Relaxed structures from a DFT study of a Si vacancy near the interface of SiO2 on the polar faces of 4H-SiC (model 4)

They can include metastable forms and reference structures, such as a clean host or a free molecule. Learned potentials proposed many of the starting structures, and made any amorphous part.

A periodic cell (C184H16O124Si235, charge -1, net moment 3 μB), relaxed in HSE06:
559
Lattice="10.6704 11.089 0 -11.524 11.089 0 -0.2095 -0.4619 25.8273" pbc="T T T"
C -0.884 9.213 0.568
C -1.31 20.305 0.556
C 0.762 3.333 0.729
C -2.214 4.127 0.662
C -3.924 9.962 0.683
C 7.174 9.962 0.667
C -9.883 11.486 0.722
C 1.216 11.482 0.734
C -1.788 12.215 0.738
C 9.315 12.221 0.713
C -4.816 13.008 0.706
C 6.283 13.008 0.706
C 0.334 14.421 0.731
C -2.641 15.216 0.665
C 2.945 5.535 0.8
C -0.042 6.284 0.782
C -3.052 7.032 0.811
C -6.028 7.737 0.849
C 5.069 7.738 0.848
C -8.913 8.559 0.763
C 2.183 8.564 0.78
C -6.922 10.664 0.764
C 4.18 10.665 0.761
C -5.602 15.805 0.827
C 5.495 15.803 0.826
C 2.52 16.621 0.8
C -0.464 17.373 0.765
C -3.483 18.125 0.794
C -7.756 13.663 0.852
C 3.343 13.662 0.852
Si 1.681 6.791 1.328
Si -1.329 7.522 1.329
Si 0.803 9.746 1.329
Si -2.182 10.46 1.269
Si 8.917 10.462 1.256
Si -5.213 11.24 1.271
Si 5.895 11.237 1.273
Si -3.076 13.468 1.315
Si 8.028 13.46 1.313
Si 1.252 17.882 1.326
Si -1.753 18.619 1.326
Si 0.371 20.831 1.329
Si 0.348 1.605 1.361
Si 2.478 3.817 1.376
Si -0.504 4.571 1.358
Si -3.471 5.305 1.395
Si 4.646 6.007 1.383
Si -4.329 8.241 1.4
Si 6.775 8.244 1.397
Si -8.185 11.928 1.401
Si 2.922 11.929 1.397
Si -0.079 12.7 1.365
Si 2.052 14.907 1.377
Si -0.93 15.671 1.362
Si -3.897 16.405 1.396
Si 4.218 17.094 1.383
Si -7.266 8.969 1.539
Si 3.841 8.971 1.537
Si -6.081 14.148 1.538
Si 5.02 14.145 1.538
C 8.791 10.572 3.115
C 0.365 1.604 3.246
C 1.663 6.793 3.238
C -1.331 7.527 3.233
C 0.794 9.725 3.23
C -10.161 9.761 3.171
C -2.186 10.462 3.192
C -5.174 11.218 3.207
C 5.912 11.216 3.208
C -3.054 13.442 3.226
C 8.046 13.451 3.225
C 1.244 17.874 3.236
C -1.791 18.478 3.175
C 2.49 3.816 3.272
C -0.493 4.562 3.25
C -3.471 5.299 3.28
C 4.654 6.018 3.281
C -4.316 8.258 3.281
C 6.77 8.257 3.279
C -8.168 11.944 3.286
C 2.924 11.935 3.283
C -0.063 12.686 3.25
C 2.066 14.899 3.273
C -0.913 15.642 3.253
C -3.907 16.384 3.282
C 4.234 17.103 3.282
C -7.279 8.979 3.37
C 3.806 8.986 3.368
C 5.053 14.148 3.369
C -6.047 14.151 3.369
Si -1.775 12.196 3.848
Si 9.332 12.18 3.847
Si 0.783 3.323 3.878
Si -2.192 4.064 3.884
Si 2.933 5.542 3.876
Si -0.051 6.292 3.858
Si -3.033 7.027 3.884
Si -6.007 7.741 3.925
Si 5.088 7.743 3.925
Si 2.076 8.499 3.896
Si -0.914 9.241 3.86
Si -3.895 9.988 3.857
Si 7.215 9.977 3.858
Si -6.874 10.724 3.903
Si 4.228 10.727 3.905
Si -9.898 11.439 3.878
Si 1.214 11.451 3.877
Si -4.744 12.923 3.894
Si 6.361 12.917 3.892
Si -7.765 13.663 3.923
Si 3.335 13.661 3.922
Si 0.358 14.413 3.88
Si -2.617 15.16 3.882
Si -5.597 15.889 3.924
Si 5.502 15.886 3.924
Si 2.507 16.632 3.875
Si -0.475 17.398 3.862
Si -3.453 18.132 3.887
Si 1.634 19.586 3.897
C -1.772 12.192 5.749
C 9.327 12.194 5.748
C 0.787 3.321 5.764
C -2.189 4.057 5.771
C 2.931 5.543 5.762
C -0.056 6.284 5.751
C -3.038 7.02 5.772
C -6.017 7.752 5.798
C 5.075 7.753 5.798
C 2.072 8.502 5.776
C -0.913 9.244 5.752
C -3.895 9.986 5.756
C 7.199 9.983 5.756
C -6.872 10.723 5.786
C 4.224 10.723 5.786
C -9.876 11.457 5.766
C 1.22 11.453 5.765
C -4.742 12.926 5.783
C 6.358 12.924 5.783
C -7.747 13.668 5.795
C 3.352 13.664 5.795
C 0.362 14.407 5.765
C -2.616 15.146 5.771
C -5.598 15.888 5.797
C 5.503 15.887 5.797
C 2.508 16.629 5.763
C -0.478 17.368 5.754
C -3.471 18.107 5.774
C 1.652 19.587 5.778
C -1.337 20.327 5.923
Si 2.067 2.091 6.398
Si -0.914 2.819 6.399
Si 1.222 5.045 6.379
Si -1.761 5.782 6.39
Si -4.745 6.522 6.415
Si 3.361 7.265 6.397
Si 0.365 8.009 6.39
Si -2.62 8.75 6.388
Si -5.597 9.487 6.41
Si 5.505 9.487 6.41
Si -8.592 10.226 6.394
Si 2.511 10.229 6.397
Si -0.49 10.968 6.387
Si 10.609 10.964 6.377
Si -3.467 11.699 6.408
Si 7.636 11.693 6.405
Si -6.452 12.439 6.417
Si 4.649 12.438 6.417
Si 1.641 13.182 6.399
Si -1.341 13.914 6.4
Si 6.783 14.649 6.414
Si -4.315 14.653 6.413
Si -7.311 15.396 6.396
Si 3.787 15.395 6.396
Si 0.795 16.136 6.379
Si -2.186 16.877 6.387
Si -5.171 17.612 6.414
Si 2.933 18.355 6.396
Si -0.059 19.096 6.383
Si -3.044 19.838 6.379
C -0.055 -0.105 8.289
C 2.075 2.105 8.285
C -0.912 2.823 8.305
C -3.886 3.562 8.312
C 1.224 5.045 8.265
C -1.766 5.781 8.282
C -4.757 6.521 8.299
C 6.336 6.52 8.299
C -7.733 7.262 8.284
C 3.359 7.263 8.284
C 0.364 8.009 8.284
C -2.622 8.748 8.282
C 8.464 8.744 8.292
C -5.595 9.486 8.31
C 5.499 9.487 8.311
C -8.585 10.229 8.288
C 2.512 10.229 8.287
C -0.485 10.973 8.281
C -3.468 11.698 8.307
C 7.63 11.697 8.307
C -6.448 12.435 8.311
C 4.65 12.434 8.311
C 1.648 13.19 8.284
C -1.338 13.909 8.305
C -4.313 14.651 8.312
C -7.306 15.39 8.275
C 3.793 15.389 8.275
C 0.799 16.13 8.266
C -2.192 16.869 8.282
C -0.051 19.088 8.294
Si -1.34 1.096 8.94
Si 0.793 3.333 8.915
Si -2.178 4.059 8.934
Si -5.178 4.79 8.911
Si 2.936 5.527 8.879
Si -0.055 6.27 8.884
Si -3.052 7.015 8.891
Si -6.035 7.761 8.92
Si 5.062 7.762 8.919
Si -9.013 8.497 8.894
Si 2.083 8.5 8.893
Si -0.917 9.253 8.894
Si -3.888 9.979 8.937
Si 7.209 9.977 8.939
Si -6.883 10.71 8.938
Si 4.216 10.71 8.938
Si -9.868 11.471 8.893
Si 1.23 11.47 8.892
Si -1.769 12.186 8.939
Si -4.744 12.931 8.941
Si 6.356 12.928 8.941
Si -7.736 13.67 8.896
Si 3.363 13.67 8.895
Si 0.367 14.422 8.916
Si -2.605 15.151 8.933
Si -5.606 15.88 8.911
Si 2.509 16.616 8.879
Si -0.48 17.359 8.886
Si -3.481 18.105 8.892
Si -1.343 20.341 8.877
C 2.939 5.512 10.746
C 2.513 16.601 10.746
C -1.35 1.093 10.85
C 0.793 3.341 10.813
C -2.173 4.065 10.84
C -5.186 4.785 10.795
C -0.05 6.269 10.757
C -3.059 7.014 10.76
C -6.039 7.764 10.815
C 5.057 7.764 10.815
C -9.011 8.496 10.773
C 2.083 8.495 10.77
C -0.912 9.258 10.772
C -3.886 9.981 10.841
C 7.209 9.982 10.844
C -6.882 10.704 10.847
C 4.213 10.704 10.847
C -9.859 11.483 10.764
C 1.236 11.482 10.761
C -1.776 12.18 10.847
C -4.742 12.932 10.84
C 6.355 12.932 10.84
C -7.73 13.664 10.766
C 3.366 13.664 10.765
C 0.366 14.429 10.814
C -2.6 15.152 10.84
C -5.613 15.873 10.795
C -0.477 17.355 10.76
C -3.487 18.1 10.763
C -1.338 20.346 10.768
Si 1.668 6.749 11.346
Si -1.334 7.513 11.321
Si 1.241 17.838 11.347
Si -1.761 18.603 11.319
Si 0.368 1.606 11.407
Si 2.525 3.786 11.41
Si -3.484 5.288 11.411
Si -6.471 6.026 11.39
Si 4.626 6.026 11.39
Si -4.321 8.252 11.427
Si 6.777 8.252 11.427
Si -10.287 9.756 11.351
Si 0.811 9.756 11.352
Si -8.156 11.969 11.431
Si 2.941 11.97 11.429
Si -0.059 12.696 11.407
Si -6.053 14.147 11.441
Si 5.044 14.147 11.44
Si 2.098 14.876 11.409
Si -3.91 16.377 11.412
Si -2.612 2.345 11.489
Si -0.469 4.583 11.492
Si -7.336 8.976 11.481
Si 3.761 8.975 11.479
Si -2.182 10.446 11.516
Si 8.916 10.445 11.514
Si -5.171 11.208 11.478
Si 5.927 11.209 11.479
Si -3.038 13.435 11.488
Si -0.896 15.673 11.493
C -1.342 7.511 13.137
C -1.769 18.6 13.136
C 1.705 6.694 13.187
C -10.244 9.806 13.194
C 0.853 9.806 13.193
C 1.278 17.782 13.188
C 0.353 1.613 13.265
C 2.644 3.661 13.312
C -3.523 5.275 13.293
C -6.492 6.029 13.261
C 4.605 6.029 13.26
C -4.314 8.244 13.318
C 6.782 8.244 13.318
C -8.116 12.128 13.349
C 2.979 12.128 13.346
C -0.074 12.701 13.264
C 2.217 14.75 13.311
C -3.951 16.363 13.294
C -2.63 2.36 13.412
C -5.172 11.211 13.378
C 5.924 11.211 13.379
C -3.056 13.448 13.411
C -6.215 14.099 13.358
C 4.882 14.099 13.357
C -0.439 4.611 13.496
C -7.361 8.975 13.455
C 3.735 8.975 13.453
C -2.172 10.412 13.543
C 8.923 10.412 13.544
C -0.866 15.699 13.497
Si -2.992 7.015 13.811
C -7.742 13.664 13.772
C 3.355 13.665 13.771
Si -3.418 18.103 13.811
Si -5.278 4.774 13.883
Si 2.938 5.458 13.864
Si 0.009 6.481 13.921
Si -6.006 7.707 13.921
Si 5.091 7.707 13.921
Si 1.905 8.425 13.913
Si -0.74 9.104 13.927
Si -9.851 11.513 13.859
Si 1.247 11.513 13.859
Si -5.705 15.862 13.883
Si 2.512 16.546 13.864
Si -0.419 17.57 13.922
Si 1.478 19.515 13.914
Si -1.168 20.194 13.928
Si -1.313 1.107 13.994
Si 0.867 3.284 13.954
Si -2.225 4.115 14.013
Si -6.907 10.757 13.965
Si 4.189 10.757 13.963
Si -1.74 12.196 13.994
Si -4.79 12.95 14.001
Si 6.306 12.951 14.002
Si 0.44 14.373 13.954
Si -2.652 15.204 14.013
Si -3.959 9.937 14.058
Si 7.136 9.937 14.059
H -7.76 13.68 14.863
H 3.337 13.679 14.862
C 0.389 8.014 15.133
C -0.039 19.103 15.134
O -2.656 6.979 15.422
O -3.083 18.066 15.422
O -5.44 4.895 15.511
O 2.812 5.431 15.496
O -5.73 7.497 15.536
O 5.365 7.496 15.536
O -10.024 11.537 15.508
O 1.073 11.535 15.507
O -5.87 15.984 15.512
O 2.389 16.515 15.497
O -1.038 1.211 15.626
O 0.887 3.018 15.597
O -2.482 4.355 15.637
O -6.853 10.671 15.608
O 4.238 10.672 15.606
O -1.464 12.298 15.626
O -4.601 13.007 15.632
O 6.493 13.009 15.633
O 0.461 14.105 15.597
O -2.91 15.441 15.638
O -4.345 9.856 15.685
O 6.747 9.856 15.685
Si 0.471 1.538 16.162
H 0.393 8.072 16.214
Si 0.045 12.626 16.161
H -0.035 19.162 16.215
Si -2.64 5.748 16.478
Si -5.49 6.2 16.489
Si 5.606 6.199 16.489
Si -3.067 16.835 16.478
Si -5.659 10.207 16.606
Si 5.431 10.208 16.605
Si 2.894 5.489 17.103
Si 2.468 16.578 17.103
Si -4.809 12.929 17.227
Si 6.285 12.93 17.228
O -4.055 6.021 17.277
O -4.483 17.109 17.276
O -1.319 5.749 17.397
O -1.747 16.832 17.397
O 1.441 6.09 17.524
O -6.795 6.258 17.454
O 4.301 6.258 17.454
O 1.014 17.178 17.52
O -5.279 11.439 17.567
O 5.81 11.439 17.565
O -6.013 13.941 17.567
O 5.083 13.944 17.57
O 0.141 12.545 17.75
O 0.565 1.458 17.751
O -6.247 9.199 17.755
O 4.838 9.199 17.75
O 3.194 4.106 17.887
O 2.767 15.197 17.892
Si -0.025 6.212 18.225
O -3.523 13.108 18.209
O 7.57 13.107 18.21
Si -0.452 17.297 18.224
O -0.346 7.769 18.556
Si -7.06 14.517 18.643
Si 4.039 14.52 18.647
O -0.774 18.854 18.554
O -0.597 10.385 19.125
O -1.021 21.47 19.121
Si 0.236 0.873 19.214
Si -0.188 11.965 19.215
Si -6.527 9.617 19.31
Si 4.567 9.616 19.307
O 0.041 5.252 19.546
O -7.592 10.823 19.48
O 3.507 10.827 19.481
O -7.778 13.372 19.477
O 3.321 13.376 19.483
O -0.382 16.336 19.544
Si -0.025 8.955 19.605
Si -0.45 20.039 19.603
O -9.52 8.999 19.745
O -6.13 15.396 19.66
O 4.97 15.399 19.664
O -0.995 1.76 19.797
O 1.575 9.008 19.751
O -1.418 12.856 19.796
Si -3.037 13.049 19.769
Si 8.056 13.046 19.77
O -5.147 9.978 20.01
O 5.956 9.97 19.992
O -9.942 12.033 20.112
O 1.157 12.034 20.113
O 2.239 6.47 20.231
O -7.08 8.357 20.171
O 4.013 8.362 20.177
Si -8.324 12.065 20.199
Si 2.776 12.068 20.201
O 1.82 17.552 20.225
O -3.183 3.367 20.377
O -3.611 14.456 20.375
Si -8.577 8.015 20.612
Si 2.516 8.022 20.618
O -3.584 11.842 20.717
O 7.502 11.841 20.717
Si 1.07 5.464 20.758
Si -5.086 14.98 20.843
Si 6.013 14.982 20.846
Si 0.649 16.549 20.755
O -2.85 9.279 20.946
O 8.25 9.284 20.946
O -0.534 8.494 21.071
Si -4.044 10.339 21.09
Si 7.048 10.335 21.083
O -0.961 19.58 21.067
O 1.783 4.163 21.408
O 1.36 15.247 21.407
O -5.726 13.7 21.585
O 5.372 13.702 21.588
O -2.522 6.76 21.739
O -2.951 17.85 21.735
Si -1.945 8.268 21.805
O -7.883 12.196 21.762
O 3.215 12.195 21.765
O -4.971 16.236 21.847
Si -2.371 19.358 21.803
O -4.542 5.149 21.854
O 0.377 6.192 22.024
O -0.041 17.279 22.021
O -8.954 8.208 22.188
O 2.132 8.213 22.194
Si -6.954 13.275 22.521
Si 4.145 13.274 22.523
O -4.554 10.067 22.608
O 6.518 10.058 22.593
Si -4.041 17.197 22.747
Si -3.612 6.109 22.752
Si 2.428 4.377 22.9
O -7.74 14.629 22.929
O 3.359 14.627 22.933
Si 2.002 15.463 22.9
Si 1.374 7.03 23.021
Si 0.953 18.12 23.02
O 2.59 5.956 23.294
O 2.164 17.041 23.295
O -4.467 7.381 23.374
O 6.617 7.375 23.362
O -1.898 8.577 23.406
O -2.326 19.667 23.402
Si -4.858 8.946 23.747
Si 6.221 8.938 23.734
O -2.875 5.176 23.895
O -6.323 12.669 23.89
O 4.776 12.667 23.892
O -3.305 16.261 23.887
O -6.46 9.041 23.971
O 4.616 9.028 23.959
O 0.983 1.435 24.125
O -0.976 3.273 24.113
O 1.479 3.917 24.093
O -0.016 10.063 24.097
O 0.544 12.517 24.137
O -3.872 13.645 24.077
O 7.226 13.646 24.073
O -1.406 14.36 24.116
O 1.052 14.998 24.09
O -0.441 21.157 24.083
O 0.329 7.474 24.173
O -8.557 10.743 24.168
O 2.536 10.748 24.171
O -0.094 18.569 24.163
Si -0.721 8.685 24.528
Si -1.145 19.779 24.523
Si -2.448 3.74 24.599
Si -2.877 14.832 24.601
Si 0.47 2.849 24.712
Si -10.055 11.1 24.703
Si 1.041 11.098 24.71
Si 0.039 13.939 24.715
Si -7.637 9.623 24.904
Si 3.458 9.626 24.904
Si -5.257 13.38 24.885
Si 5.844 13.376 24.886
O -4.065 9.448 25.068
O 7.005 9.444 25.052
O -8.636 8.32 25.221
O 2.443 8.337 25.235
O -5.781 14.934 25.251
O 5.32 14.931 25.252
H 9.126 11.795 25.443
H 2.767 5.081 25.538
H -0.251 5.81 25.516
H -3.299 6.563 25.548
H -1.988 11.768 25.467
H 2.344 16.166 25.537
H -0.657 16.888 25.499
H -3.752 17.659 25.533
H -6.3 7.283 25.585
H 4.796 7.284 25.584
H -7.898 13.211 25.588
H 3.203 13.21 25.588
